Relaxed point defects in LiNbO3 (R-3)

Each is one defect in a periodic cell, named by the atoms that it adds and removes. Nearby atoms may have rearranged, and its site needn't be the most stable one. Unless it was free, the lattice is the bulk crystal's, which may come from another functional.

One O vacancy (Li16Nb16O47, charge -2), loosely relaxed in r2SCAN:
79
Lattice="-5.209 -9.0223 0 -10.4181 0 0 -5.209 -3.0074 -9.4789" pbc="T T T"
Nb -15.628 -9.038 -9.143
Nb -10.416 -9.036 -9.144
Nb -12.999 -4.537 -9.143
Nb -7.803 -4.511 -9.108
O -14.614 -10.451 -8.367
O -9.415 -10.46 -8.387
O -17.356 -9.214 -8.384
O -12.142 -9.241 -8.36
O -9.719 -7.452 -8.365
O -14.92 -7.45 -8.37
O -14.731 -4.721 -8.359
O -12.318 -2.936 -8.376
O -11.983 -5.931 -8.347
O -6.758 -5.91 -8.344
O -9.531 -4.711 -8.347
O -7.107 -2.912 -8.349
Li -7.789 -7.591 -7.4
Li -10.458 -3.066 -7.352
Li -5.082 -3.098 -7.405
Li -13.009 -7.553 -7.349
Li -13.338 -10.555 -6.809
Li -18.209 -10.539 -6.757
Li -15.585 -6.02 -6.768
Li -10.451 -6.027 -6.705
O -8.553 -8.93 -6.028
O -14.023 -3.075 -5.976
O -16.299 -10.574 -5.883
O -13.902 -8.851 -5.874
O -16.577 -7.555 -5.912
O -13.719 -6.084 -5.88
O -8.553 -6.091 -5.886
O -6.102 -4.121 -5.877
O -8.875 -3.13 -5.861
O -11.41 -7.7 -5.838
O -11.318 -4.309 -5.845
Nb -15.655 -8.954 -5.076
Nb -13.108 -4.465 -5.075
Nb -7.78 -4.549 -5.013
Nb -10.203 -8.94 -4.897
Nb -7.97 -7.622 -4.542
Nb -12.948 -7.56 -4.413
Nb -10.412 -3.004 -4.431
Nb -5.24 -2.884 -4.375
O -6.805 -8.902 -3.655
O -7.114 -5.862 -3.693
O -6.996 -3.038 -3.66
O -12.049 -8.953 -3.556
O -14.728 -7.699 -3.636
O -12.282 -5.968 -3.625
O -9.394 -4.383 -3.589
O -4.112 -4.364 -3.628
O -12.144 -3.169 -3.625
O -9.75 -1.414 -3.604
O -4.443 -1.377 -3.488
O -9.585 -7.668 -3.361
Li -5.243 -6.021 -2.819
Li -7.866 -1.466 -2.763
Li -10.434 -6.034 -2.709
Li -2.569 -1.482 -2.724
Li -15.632 -9.015 -2.143
Li -10.392 -8.992 -2.065
Li -13.009 -4.508 -2.139
Li -7.836 -4.532 -2.095
O -13.724 -9.127 -1.115
O -8.497 -9.135 -1.085
O -11.306 -7.33 -1.103
O -6.087 -7.332 -1.14
O -14.054 -6.127 -1.124
O -8.827 -6.105 -1.09
O -11.118 -4.598 -1.118
O -5.909 -4.599 -1.122
O -8.683 -2.835 -1.108
O -3.455 -2.845 -1.083
O -11.433 -1.603 -1.101
O -6.216 -1.617 -1.09
Nb -7.803 -7.524 -0.358
Nb -13.035 -7.53 -0.346
Nb -10.415 -3.014 -0.337
Nb -5.185 -3.023 -0.33

One O vacancy (Li16Nb16O47, charge -1, atomic moments summing to 0.9 μB), loosely relaxed in r2SCAN:
79
Lattice="-5.209 -9.0223 0 -10.4181 0 0 -5.209 -3.0074 -9.4789" pbc="T T T"
Nb -15.633 -9.028 -9.154
Nb -10.418 -9.032 -9.136
Nb -12.999 -4.53 -9.139
Nb -7.802 -4.511 -9.112
O -14.618 -10.441 -8.378
O -9.405 -10.439 -8.357
O -17.353 -9.207 -8.371
O -12.147 -9.243 -8.359
O -14.921 -7.445 -8.371
O -9.722 -7.449 -8.351
O -14.73 -4.721 -8.356
O -12.324 -2.927 -8.367
O -7.115 -2.909 -8.354
O -11.982 -5.922 -8.341
O -6.756 -5.903 -8.342
O -9.529 -4.709 -8.34
Li -12.994 -7.554 -7.385
Li -7.799 -7.56 -7.391
Li -10.467 -3.051 -7.382
Li -5.097 -3.1 -7.43
Li -13.318 -10.526 -6.862
Li -15.553 -6.084 -6.822
Li -18.23 -10.514 -6.748
Li -10.442 -6.013 -6.735
O -16.324 -10.579 -5.862
O -13.905 -8.854 -5.889
O -8.576 -8.862 -5.91
O -11.441 -7.73 -5.873
O -16.58 -7.56 -5.877
O -13.71 -6.089 -5.876
O -8.522 -6.063 -5.868
O -6.121 -4.057 -5.892
O -14.031 -3.07 -5.943
O -8.877 -3.095 -5.878
O -11.315 -4.3 -5.841
Nb -15.626 -8.979 -5.075
Nb -13.099 -4.466 -5.079
Nb -7.803 -4.477 -5.061
Nb -10.283 -8.994 -4.945
Nb -7.852 -7.528 -4.452
Nb -12.955 -7.541 -4.422
Nb -10.436 -2.999 -4.418
Nb -5.238 -2.892 -4.364
O -7.069 -5.857 -3.7
O -12.025 -8.957 -3.596
O -6.778 -8.875 -3.618
O -14.711 -7.702 -3.636
O -12.269 -5.963 -3.636
O -9.381 -4.376 -3.612
O -4.11 -4.36 -3.631
O -12.149 -3.172 -3.609
O -6.985 -3.065 -3.636
O -9.744 -1.408 -3.611
O -9.522 -7.693 -3.47
O -4.47 -1.374 -3.485
Li -5.185 -6.006 -2.759
Li -10.431 -6.008 -2.707
Li -7.862 -1.467 -2.739
Li -2.586 -1.467 -2.687
Li -15.622 -9.012 -2.104
Li -13.008 -4.484 -2.104
Li -7.81 -4.509 -2.085
Li -10.407 -9.039 -2.043
O -13.719 -9.117 -1.113
O -8.498 -9.132 -1.099
O -11.309 -7.327 -1.12
O -6.085 -7.328 -1.136
O -14.06 -6.127 -1.12
O -8.833 -6.114 -1.118
O -11.11 -4.594 -1.13
O -5.904 -4.596 -1.116
O -8.683 -2.82 -1.113
O -3.46 -2.84 -1.084
O -11.435 -1.6 -1.107
O -6.215 -1.613 -1.09
Nb -7.806 -7.523 -0.362
Nb -13.03 -7.523 -0.339
Nb -10.414 -3.005 -0.343
Nb -5.187 -3.019 -0.322

One O vacancy (Li16Nb16O47, charge +1, atomic moments summing to 0.7 μB), loosely relaxed in r2SCAN:
79
Lattice="-5.209 -9.0223 0 -10.4181 0 0 -5.209 -3.0074 -9.4789" pbc="T T T"
Nb -15.647 -9.035 -9.163
Nb -10.432 -9.047 -9.108
Nb -13.013 -4.542 -9.14
Nb -7.816 -4.526 -9.135
O -14.633 -10.453 -8.394
O -17.359 -9.225 -8.362
O -14.94 -7.457 -8.373
O -6.771 -5.914 -8.356
O -14.744 -4.744 -8.354
O -7.136 -2.927 -8.365
O -9.421 -10.452 -8.318
O -12.164 -9.261 -8.338
O -9.728 -7.453 -8.34
O -11.989 -5.924 -8.339
O -9.535 -4.724 -8.343
O -12.352 -2.939 -8.346
Li -7.809 -7.538 -7.472
Li -5.144 -3.146 -7.526
Li -10.47 -3.047 -7.459
Li -13.01 -7.549 -7.45
Li -13.332 -10.496 -6.936
Li -15.569 -6.084 -6.876
Li -18.24 -10.539 -6.787
Li -10.408 -6.005 -6.821
O -13.917 -8.85 -5.881
O -8.654 -8.82 -5.882
O -11.448 -7.707 -5.892
O -16.626 -7.585 -5.86
O -13.717 -6.107 -5.878
O -8.442 -6.015 -5.855
O -11.308 -4.31 -5.865
O -6.101 -4.024 -5.881
O -8.881 -3.048 -5.894
O -16.348 -10.597 -5.848
O -14.062 -3.089 -5.814
Nb -15.621 -9.029 -5.061
Nb -13.028 -4.529 -5.084
Nb -7.82 -4.38 -5.086
Nb -10.28 -8.891 -4.957
Nb -13.003 -7.548 -4.426
Nb -7.684 -7.402 -4.431
Nb -10.46 -2.993 -4.403
Nb -5.157 -3.01 -4.317
O -12.303 -5.95 -3.659
O -11.986 -8.943 -3.631
O -6.769 -8.85 -3.612
O -14.721 -7.718 -3.626
O -9.47 -7.653 -3.63
O -7.03 -5.84 -3.63
O -9.365 -4.361 -3.643
O -4.156 -4.433 -3.579
O -12.155 -3.209 -3.604
O -6.933 -3.112 -3.619
O -9.749 -1.405 -3.617
O -4.504 -1.382 -3.593
Li -10.435 -5.965 -2.672
Li -7.83 -1.485 -2.682
Li -2.585 -1.472 -2.654
Li -5.157 -6.043 -2.625
Li -10.448 -9.085 -1.951
Li -15.624 -9.025 -2.031
Li -13.023 -4.504 -2.024
Li -7.799 -4.498 -2.021
O -13.724 -9.128 -1.113
O -8.512 -9.131 -1.131
O -11.326 -7.343 -1.136
O -6.09 -7.33 -1.122
O -14.074 -6.141 -1.093
O -8.847 -6.131 -1.141
O -11.116 -4.611 -1.144
O -5.914 -4.614 -1.097
O -8.692 -2.828 -1.122
O -3.488 -2.832 -1.116
O -11.445 -1.615 -1.125
O -6.233 -1.629 -1.099
Nb -7.821 -7.531 -0.368
Nb -10.423 -3.017 -0.356
Nb -13.036 -7.539 -0.328
Nb -5.203 -3.035 -0.319

One O vacancy (Li38Nb38O113, charge +2), relaxed in r2SCAN:
189
Lattice="-5.209 12.0298 -4.7394 7.8136 10.526 4.7394 13.0226 -1.5037 -4.7394" pbc="T T T"
O 8.709 8.818 -8.367
O 5.899 10.628 -8.355
O 8.8 12.127 -8.295
Li 7.847 10.385 -7.615
Li 4.852 12.098 -6.927
Li 7.859 7.503 -6.841
Li 10.405 12.054 -6.761
O 9.543 4.722 -5.855
O 6.802 5.944 -5.879
O 11.999 5.903 -5.866
O 9.724 7.447 -5.868
O 4.542 7.507 -5.884
O 1.716 9.231 -5.871
O 12.177 9.216 -5.906
O 6.93 9.43 -5.889
O 4.151 10.485 -5.899
O 1.875 11.963 -5.864
O 12.35 11.954 -5.872
O 4.295 13.715 -5.859
O 6.815 14.864 -5.858
O 12.077 14.965 -5.854
O 9.356 10.389 -5.802
O 9.558 13.751 -5.81
O 9.768 16.493 -5.845
Nb 7.808 4.54 -5.078
Nb 13.03 4.508 -5.084
Nb -0.005 9.012 -5.094
Nb 10.498 8.994 -5.095
Nb 5.153 9.109 -5.084
Nb 13.113 13.487 -5.075
Nb 2.548 13.562 -5.075
Nb 10.411 18.136 -5.102
Nb 7.989 13.859 -4.767
Nb 10.66 15.14 -4.466
Nb 12.999 1.506 -4.353
Nb 10.424 6 -4.409
Nb 5.228 6.076 -4.417
Nb -2.58 10.527 -4.413
Nb 13.062 10.512 -4.415
Nb 2.558 10.572 -4.413
Nb 5.17 15.013 -4.424
Nb 13.034 19.565 -4.412
Nb 7.865 10.325 -4.345
O 8.39 12.099 -3.887
O 8.797 0.105 -3.653
O 11.14 7.618 -3.655
O 5.948 7.666 -3.662
O 3.644 9.172 -3.66
O 11.32 10.335 -3.655
O 11.27 1.293 -3.573
O 8.494 3.105 -3.621
O 13.714 3.102 -3.602
O 11.453 4.628 -3.607
O 6.242 4.669 -3.63
O 8.707 5.827 -3.613
O 13.91 5.823 -3.626
O 3.507 5.875 -3.639
O 0.697 7.626 -3.628
O -1.57 9.125 -3.626
O 14.057 9.12 -3.627
O 0.861 10.355 -3.621
O 6.088 10.378 -3.637
O -1.929 12.116 -3.594
O 3.27 12.135 -3.615
O 13.745 12.122 -3.633
O 6.242 13.635 -3.613
O 1.005 13.662 -3.628
O 11.48 13.668 -3.615
O 13.938 14.85 -3.63
O -1.747 14.864 -3.588
O 3.463 14.852 -3.621
O 8.789 15.049 -3.567
O 5.904 16.588 -3.638
O 16.345 16.647 -3.609
O 11.213 16.692 -3.602
O 8.864 18.197 -3.642
O 14.076 18.19 -3.609
O 11.292 19.401 -3.645
O 8.868 9.033 -3.508
Li 15.594 3.027 -2.751
Li 5.196 3.044 -2.697
Li 10.419 3.021 -2.699
Li -2.582 7.523 -2.695
Li 2.605 7.528 -2.703
Li 13.043 7.52 -2.702
Li -0.003 12.047 -2.705
Li 5.229 12.029 -2.682
Li 10.552 12.046 -2.651
Li 15.663 12.044 -2.696
Li 2.614 16.547 -2.695
Li 13.101 16.574 -2.676
Li 10.355 21.044 -2.73
Li 7.809 7.437 -2.638
Li 7.823 16.676 -2.642
Li 5.175 0.022 -2.059
Li 7.814 4.506 -2.06
Li 13.039 4.532 -2.09
Li 0.032 9 -2.08
Li 15.634 9.066 -2.073
Li 2.637 13.519 -2.06
Li 0.048 18.073 -2.08
Li 10.445 18.08 -2.06
Li 2.597 4.511 -2.047
Li 5.233 9.024 -2.045
Li 10.427 9.005 -2.02
Li 18.237 13.548 -2.039
Li 13.048 13.573 -2.032
Li 5.198 18.054 -2.049
Li 7.756 13.54 -1.739
O 14.589 7.461 -1.165
O 4.292 1.708 -1.104
O 1.55 2.905 -1.075
O 6.759 2.924 -1.133
O -0.715 4.422 -1.092
O 4.502 4.438 -1.116
O 9.748 4.395 -1.142
O 1.726 6.21 -1.134
O 6.944 6.21 -1.128
O 12.145 6.212 -1.127
O 17.36 6.229 -1.126
O 4.195 7.422 -1.142
O 9.401 7.386 -1.115
O 1.926 8.942 -1.148
O 7.134 8.938 -1.124
O 12.306 8.953 -1.122
O 17.546 8.954 -1.137
O 4.35 10.727 -1.142
O 14.724 10.75 -1.144
O 9.524 10.763 -1.15
O 1.588 11.924 -1.122
O 6.799 11.925 -1.118
O 11.986 11.948 -1.14
O 17.197 11.945 -1.132
O 4.536 13.46 -1.123
O 9.717 13.487 -1.134
O 14.929 13.48 -1.132
O 1.77 15.213 -1.139
O 6.952 15.233 -1.1
O 12.16 15.28 -1.137
O 4.198 16.45 -1.121
O 9.403 16.466 -1.11
O 1.925 17.965 -1.116
O 7.117 17.957 -1.138
O 4.334 19.748 -1.136
O 6.779 20.952 -1.125
Nb 2.639 10.52 -0.358
Nb 18.218 10.544 -0.354
Nb 2.615 19.568 -0.353
Nb 2.582 1.508 -0.309
Nb 5.216 6.032 -0.347
Nb 10.43 5.989 -0.337
Nb 7.822 10.517 -0.326
Nb 13.009 10.55 -0.348
Nb 5.213 15.049 -0.329
Nb 10.445 15.073 -0.347
Nb 5.17 3.039 0.344
Nb 2.604 7.524 0.319
Nb 7.832 7.509 0.339
Nb 12.998 7.548 0.324
Nb 5.224 12.041 0.34
Nb 10.409 12.063 0.335
Nb 15.603 12.059 0.316
Nb 2.642 16.575 0.34
Nb 7.826 16.541 0.352
O 5.894 4.61 1.127
O 3.635 6.137 1.108
O 8.85 6.105 1.121
O 6.102 7.328 1.114
O 11.3 7.307 1.129
O 3.307 9.117 1.097
O 8.529 9.106 1.112
O 13.698 9.131 1.111
O 6.25 10.643 1.122
O 11.433 10.66 1.109
O 3.493 11.842 1.107
O 8.698 11.855 1.125
O 13.885 11.864 1.105
O 5.919 13.623 1.126
O 11.12 13.652 1.109
O 3.652 15.158 1.12
O 8.864 15.164 1.135
O 6.101 16.358 1.13
Li 5.208 9.028 2.04
Li 10.411 9.036 2.046
Li 7.809 13.541 2.088
Li 7.812 10.546 2.7
O 6.792 8.933 3.611
O 9.708 10.452 3.633
O 6.932 12.237 3.643

One O vacancy (Li16Nb16O47, charge +2), loosely relaxed in HSE06:
79
Lattice="-5.209 -9.0223 0 -10.4181 0 0 -5.209 -3.0074 -9.4789" pbc="T T T"
Nb -15.664 -9.033 -9.158
Nb -7.832 -4.537 -9.175
Nb -10.454 -9.052 -9.092
Nb -13.027 -4.549 -9.149
O -14.649 -10.451 -8.412
O -14.962 -7.462 -8.384
O -9.751 -7.454 -8.35
O -11.998 -5.917 -8.354
O -6.792 -5.906 -8.39
O -14.75 -4.769 -8.373
O -9.537 -4.736 -8.378
O -7.163 -2.948 -8.397
O -9.44 -10.442 -8.292
O -12.173 -9.282 -8.33
O -17.359 -9.234 -8.341
O -12.377 -2.96 -8.341
Li -5.204 -3.161 -7.647
Li -13.012 -7.538 -7.477
Li -7.836 -7.537 -7.541
Li -10.468 -3.058 -7.496
Li -13.349 -10.481 -6.963
Li -15.553 -6.06 -6.894
Li -10.386 -6.027 -6.851
Li -18.261 -10.503 -6.767
O -16.563 -7.58 -5.856
O -13.662 -6.153 -5.873
O -8.399 -5.983 -5.866
O -11.284 -4.319 -5.871
O -6.098 -4.044 -5.9
O -8.889 -3.032 -5.904
O -16.343 -10.593 -5.827
O -13.896 -8.874 -5.843
O -8.666 -8.746 -5.826
O -11.401 -7.731 -5.849
O -14.075 -3.207 -5.794
Nb -12.958 -4.589 -5.082
Nb -7.851 -4.347 -5.09
Nb -15.595 -9.051 -5.042
Nb -10.208 -8.696 -4.773
Nb -7.575 -7.349 -4.494
Nb -13.013 -7.568 -4.423
Nb -5.137 -3.216 -4.361
Nb -10.465 -2.98 -4.417
O -4.609 -1.441 -3.947
O -12.311 -5.967 -3.666
O -6.986 -5.811 -3.659
O -9.35 -4.336 -3.675
O -6.913 -3.133 -3.662
O -11.939 -8.899 -3.59
O -6.764 -8.819 -3.637
O -14.701 -7.749 -3.617
O -9.418 -7.472 -3.618
O -12.145 -3.234 -3.632
O -9.767 -1.411 -3.618
O -4.147 -4.516 -3.531
Li -7.788 -1.503 -2.67
Li -5.157 -6.082 -2.574
Li -10.408 -5.899 -2.639
Li -2.506 -1.486 -2.647
Li -15.61 -9.028 -1.985
Li -13.052 -4.548 -1.985
Li -7.779 -4.51 -1.996
Li -10.529 -9.039 -1.692
O -8.529 -9.119 -1.154
O -3.532 -2.811 -1.154
O -13.718 -9.121 -1.089
O -11.36 -7.335 -1.097
O -6.108 -7.329 -1.096
O -14.09 -6.161 -1.052
O -8.858 -6.137 -1.122
O -11.115 -4.618 -1.133
O -5.918 -4.624 -1.079
O -8.715 -2.823 -1.124
O -6.252 -1.65 -1.102
O -11.463 -1.64 -1.142
Nb -7.841 -7.533 -0.367
Nb -10.431 -3.025 -0.359
Nb -13.058 -7.542 -0.283
Nb -5.218 -3.046 -0.319

One O vacancy (Li16Nb16O47, charge +1, atomic moments summing to 0.7 μB), loosely relaxed in HSE06:
79
Lattice="-5.209 -9.0223 0 -10.4181 0 0 -5.209 -3.0074 -9.4789" pbc="T T T"
Nb -15.647 -9.034 -9.175
Nb -13.014 -4.54 -9.154
Nb -10.434 -9.049 -9.12
Nb -7.818 -4.524 -9.148
O -14.633 -10.437 -8.402
O -17.348 -9.236 -8.371
O -14.954 -7.464 -8.383
O -6.769 -5.897 -8.367
O -14.732 -4.754 -8.364
O -9.523 -4.732 -8.352
O -12.366 -2.947 -8.353
O -7.151 -2.935 -8.373
O -9.422 -10.437 -8.324
O -12.151 -9.273 -8.343
O -9.743 -7.461 -8.348
O -11.988 -5.907 -8.349
Li -13.009 -7.548 -7.46
Li -7.809 -7.538 -7.482
Li -5.147 -3.152 -7.54
Li -10.47 -3.047 -7.466
Li -13.341 -10.495 -6.929
Li -15.566 -6.091 -6.87
Li -18.24 -10.539 -6.776
Li -10.407 -6.002 -6.812
O -13.93 -8.841 -5.873
O -8.664 -8.805 -5.875
O -11.456 -7.716 -5.884
O -16.63 -7.599 -5.85
O -13.705 -6.097 -5.87
O -11.32 -4.299 -5.853
O -6.111 -4.004 -5.875
O -8.878 -3.062 -5.882
O -16.335 -10.591 -5.837
O -8.424 -6.004 -5.848
O -14.07 -3.106 -5.8
Nb -15.622 -9.026 -5.051
Nb -13.023 -4.534 -5.073
Nb -7.816 -4.379 -5.075
Nb -10.278 -8.873 -4.954
Nb -13.003 -7.55 -4.437
Nb -7.688 -7.399 -4.438
Nb -10.459 -2.989 -4.413
Nb -5.15 -3.024 -4.319
O -12.318 -5.955 -3.667
O -9.36 -4.341 -3.652
O -11.985 -8.927 -3.644
O -6.765 -8.833 -3.623
O -14.708 -7.729 -3.636
O -9.453 -7.66 -3.634
O -7.044 -5.844 -3.638
O -4.153 -4.424 -3.582
O -12.142 -3.218 -3.612
O -6.916 -3.122 -3.625
O -9.764 -1.409 -3.626
O -4.519 -1.39 -3.621
Li -10.433 -5.965 -2.681
Li -7.828 -1.485 -2.693
Li -2.589 -1.468 -2.667
Li -5.158 -6.047 -2.632
Li -15.623 -9.026 -2.022
Li -13.022 -4.505 -2.013
Li -7.798 -4.501 -2.01
Li -10.449 -9.087 -1.948
O -13.71 -9.122 -1.105
O -8.5 -9.126 -1.123
O -11.339 -7.338 -1.125
O -6.104 -7.325 -1.109
O -14.075 -6.159 -1.081
O -8.849 -6.15 -1.13
O -11.101 -4.604 -1.134
O -5.9 -4.608 -1.087
O -8.704 -2.819 -1.115
O -3.501 -2.824 -1.106
O -11.45 -1.633 -1.119
O -6.233 -1.643 -1.092
Nb -7.822 -7.536 -0.353
Nb -13.036 -7.543 -0.315
Nb -10.422 -3.017 -0.345
Nb -5.204 -3.035 -0.307

One O vacancy (Li16Nb16O47), relaxed in HSE06:
79
Lattice="-5.209 -9.0223 0 -10.4181 0 0 -5.209 -3.0074 -9.4789" pbc="T T T"
Nb -15.645 -9.031 -9.173
Nb -13.013 -4.536 -9.151
Nb -10.427 -9.033 -9.148
Nb -7.81 -4.509 -9.13
O -14.625 -10.427 -8.396
O -12.143 -9.258 -8.368
O -17.349 -9.229 -8.377
O -14.951 -7.461 -8.381
O -9.743 -7.457 -8.352
O -6.764 -5.891 -8.354
O -14.729 -4.743 -8.36
O -12.356 -2.938 -8.368
O -7.134 -2.921 -8.361
O -9.417 -10.42 -8.349
O -11.987 -5.902 -8.345
O -9.519 -4.721 -8.344
Li -5.134 -3.117 -7.476
Li -13.018 -7.558 -7.424
Li -7.808 -7.536 -7.431
Li -10.481 -3.047 -7.421
Li -13.333 -10.509 -6.891
Li -18.24 -10.543 -6.757
Li -15.584 -6.062 -6.824
Li -10.442 -6.021 -6.756
O -13.932 -8.853 -5.894
O -8.66 -8.83 -5.855
O -11.47 -7.791 -5.895
O -13.7 -6.092 -5.874
O -6.127 -4.066 -5.874
O -14.044 -3.089 -5.893
O -8.876 -3.089 -5.886
O -16.33 -10.589 -5.844
O -16.639 -7.611 -5.848
O -8.46 -6.038 -5.843
O -11.326 -4.291 -5.826
Nb -15.61 -9.018 -5.055
Nb -13.094 -4.492 -5.073
Nb -7.822 -4.419 -5.076
Nb -10.302 -9.026 -4.979
Nb -12.952 -7.544 -4.448
Nb -7.741 -7.442 -4.416
Nb -10.471 -3.006 -4.418
Nb -5.214 -2.927 -4.347
O -14.685 -7.725 -3.658
O -12.27 -5.98 -3.669
O -11.975 -8.934 -3.622
O -6.756 -8.843 -3.608
O -9.448 -7.733 -3.61
O -7.073 -5.86 -3.639
O -9.375 -4.354 -3.641
O -4.1 -4.375 -3.635
O -12.148 -3.193 -3.601
O -6.958 -3.091 -3.641
O -9.759 -1.415 -3.635
O -4.509 -1.387 -3.506
Li -10.424 -5.995 -2.715
Li -5.139 -6.017 -2.706
Li -7.848 -1.469 -2.723
Li -2.596 -1.466 -2.674
Li -15.622 -9.017 -2.064
Li -13.012 -4.492 -2.062
Li -10.423 -9.077 -2.012
Li -7.807 -4.492 -2.044
O -13.715 -9.116 -1.108
O -8.489 -9.123 -1.099
O -11.332 -7.331 -1.122
O -6.105 -7.316 -1.126
O -14.067 -6.15 -1.102
O -8.849 -6.148 -1.131
O -11.102 -4.595 -1.126
O -5.889 -4.588 -1.103
O -8.702 -2.816 -1.105
O -3.486 -2.823 -1.08
O -11.445 -1.625 -1.103
O -6.231 -1.635 -1.084
Nb -13.034 -7.537 -0.326
Nb -7.813 -7.524 -0.348
Nb -10.421 -3.013 -0.333
Nb -5.194 -3.019 -0.303

One O vacancy (Li16Nb16O47, charge -1, atomic moments summing to 0.9 μB), loosely relaxed in HSE06:
79
Lattice="-5.209 -9.0223 0 -10.4181 0 0 -5.209 -3.0074 -9.4789" pbc="T T T"
Nb -15.631 -9.026 -9.163
Nb -13 -4.528 -9.152
Nb -10.418 -9.033 -9.15
Nb -7.804 -4.508 -9.127
O -14.614 -10.423 -8.384
O -9.404 -10.423 -8.365
O -12.131 -9.253 -8.364
O -17.34 -9.219 -8.38
O -14.934 -7.451 -8.38
O -9.737 -7.455 -8.364
O -11.98 -5.904 -8.352
O -6.753 -5.884 -8.354
O -14.718 -4.73 -8.364
O -9.517 -4.716 -8.351
O -12.338 -2.935 -8.373
O -7.131 -2.917 -8.361
Li -12.988 -7.554 -7.39
Li -7.797 -7.56 -7.405
Li -10.468 -3.052 -7.388
Li -5.094 -3.105 -7.432
Li -13.327 -10.53 -6.85
Li -15.549 -6.092 -6.815
Li -18.233 -10.508 -6.731
Li -10.445 -6.014 -6.725
O -16.31 -10.571 -5.851
O -13.915 -8.845 -5.881
O -8.576 -8.838 -5.907
O -11.444 -7.741 -5.854
O -16.578 -7.575 -5.87
O -13.696 -6.079 -5.871
O -8.512 -6.057 -5.867
O -6.136 -4.057 -5.879
O -14.032 -3.087 -5.926
O -8.878 -3.115 -5.864
O -11.324 -4.289 -5.83
Nb -15.622 -8.975 -5.063
Nb -13.096 -4.472 -5.068
Nb -7.801 -4.485 -5.05
Nb -10.287 -8.995 -4.93
Nb -7.862 -7.532 -4.473
Nb -12.955 -7.543 -4.432
Nb -10.437 -2.995 -4.427
Nb -5.232 -2.902 -4.364
O -7.092 -5.866 -3.706
O -12.035 -8.945 -3.6
O -6.782 -8.854 -3.634
O -14.703 -7.712 -3.649
O -12.285 -5.971 -3.643
O -9.379 -4.358 -3.624
O -4.096 -4.353 -3.64
O -12.135 -3.182 -3.616
O -6.97 -3.074 -3.644
O -9.76 -1.412 -3.619
O -9.505 -7.685 -3.485
O -4.486 -1.373 -3.499
Li -5.191 -6.008 -2.775
Li -7.866 -1.469 -2.75
Li -10.432 -6.006 -2.719
Li -2.588 -1.467 -2.702
Li -15.624 -9.011 -2.098
Li -13.007 -4.487 -2.094
Li -7.812 -4.51 -2.077
Li -10.404 -9.032 -2.043
O -13.707 -9.111 -1.105
O -8.482 -9.121 -1.093
O -11.318 -7.32 -1.109
O -6.1 -7.318 -1.124
O -14.059 -6.146 -1.105
O -8.834 -6.131 -1.107
O -11.094 -4.588 -1.117
O -5.888 -4.588 -1.109
O -8.694 -2.81 -1.105
O -3.474 -2.828 -1.077
O -11.44 -1.618 -1.101
O -6.217 -1.628 -1.083
Nb -13.027 -7.529 -0.327
Nb -7.805 -7.523 -0.344
Nb -10.412 -3.005 -0.332
Nb -5.188 -3.02 -0.311

One O vacancy (Li16Nb16O47, charge -2), loosely relaxed in HSE06:
79
Lattice="-5.209 -9.0223 0 -10.4181 0 0 -5.209 -3.0074 -9.4789" pbc="T T T"
Nb -15.628 -9.034 -9.152
Nb -10.417 -9.038 -9.159
Nb -13.001 -4.534 -9.153
Nb -7.804 -4.508 -9.125
O -14.611 -10.43 -8.372
O -9.413 -10.446 -8.396
O -12.125 -9.252 -8.369
O -17.345 -9.225 -8.389
O -14.933 -7.454 -8.378
O -9.735 -7.46 -8.378
O -11.981 -5.912 -8.356
O -6.758 -5.89 -8.353
O -14.722 -4.729 -8.365
O -9.52 -4.718 -8.359
O -12.334 -2.942 -8.379
O -7.125 -2.921 -8.357
Li -13 -7.554 -7.356
Li -7.791 -7.597 -7.41
Li -10.459 -3.068 -7.358
Li -5.081 -3.1 -7.402
Li -13.349 -10.559 -6.798
Li -15.579 -6.032 -6.761
Li -18.214 -10.536 -6.74
Li -10.455 -6.027 -6.691
O -8.566 -8.915 -6.024
O -14.022 -3.093 -5.957
O -16.285 -10.569 -5.871
O -13.907 -8.842 -5.868
O -16.575 -7.573 -5.906
O -13.702 -6.077 -5.877
O -8.546 -6.083 -5.878
O -6.119 -4.123 -5.858
O -11.408 -7.713 -5.819
O -11.325 -4.298 -5.834
O -8.88 -3.149 -5.848
Nb -15.649 -8.955 -5.066
Nb -13.104 -4.47 -5.07
Nb -7.779 -4.555 -5.001
Nb -10.205 -8.943 -4.878
Nb -7.975 -7.623 -4.56
Nb -12.945 -7.563 -4.427
Nb -10.41 -3 -4.44
Nb -5.237 -2.893 -4.367
O -6.806 -8.887 -3.676
O -14.72 -7.71 -3.653
O -7.132 -5.848 -3.689
O -6.985 -3.039 -3.668
O -12.056 -8.942 -3.562
O -12.298 -5.978 -3.635
O -9.39 -4.364 -3.6
O -4.09 -4.361 -3.645
O -12.129 -3.182 -3.634
O -9.763 -1.418 -3.612
O -4.46 -1.376 -3.497
O -9.581 -7.66 -3.387
Li -5.246 -6.023 -2.836
Li -7.871 -1.464 -2.773
Li -10.435 -6.03 -2.727
Li -2.568 -1.481 -2.742
Li -15.634 -9.014 -2.138
Li -10.389 -8.979 -2.066
Li -13.007 -4.511 -2.13
Li -7.839 -4.531 -2.083
O -13.711 -9.12 -1.107
O -8.48 -9.124 -1.082
O -11.313 -7.323 -1.095
O -6.103 -7.323 -1.132
O -14.052 -6.147 -1.11
O -8.828 -6.119 -1.078
O -11.101 -4.593 -1.108
O -5.891 -4.591 -1.115
O -8.696 -2.821 -1.099
O -3.47 -2.835 -1.077
O -11.44 -1.623 -1.098
O -6.218 -1.631 -1.083
Nb -13.03 -7.535 -0.335
Nb -7.803 -7.524 -0.342
Nb -10.416 -3.013 -0.326
Nb -5.187 -3.024 -0.318
